Relaxed point defects in La2IrAu (P21/m)

Each is one defect in a periodic cell, named by the atoms that it adds and removes. Nearby atoms may have rearranged, and its site needn't be the most stable one. Unless it was free, the lattice is the bulk crystal's, which may come from another functional.

One interstitial H atom (Au4HIr4La8), relaxed in r2SCAN with the lattice free:
17
Lattice="2.1904 -4.4401 -5.7777 -2.1864 -4.4889 5.8191 -10.3507 -0.0202 5.7786" pbc="T T T"
H 0.036 -6.598 -2.163
La -1.769 -3.352 -1.531
Ir 0.064 -1.095 -1.135
Au -4 -5.608 -0.971
Ir 0.054 -5.442 -0.975
Au -4.136 -3.379 1.037
La -6.402 -5.627 1.498
La -1.912 -1.134 1.516
La -1.953 -5.574 1.654
La -8.346 -7.881 4.228
La -8.386 -3.366 4.162
La -4.022 -3.447 4.332
Au -6.238 -5.648 4.804
Au -6.319 -3.41 6.791
Ir -10.425 -7.866 6.944
Ir -10.397 -3.445 6.932
La -8.563 -5.631 7.347
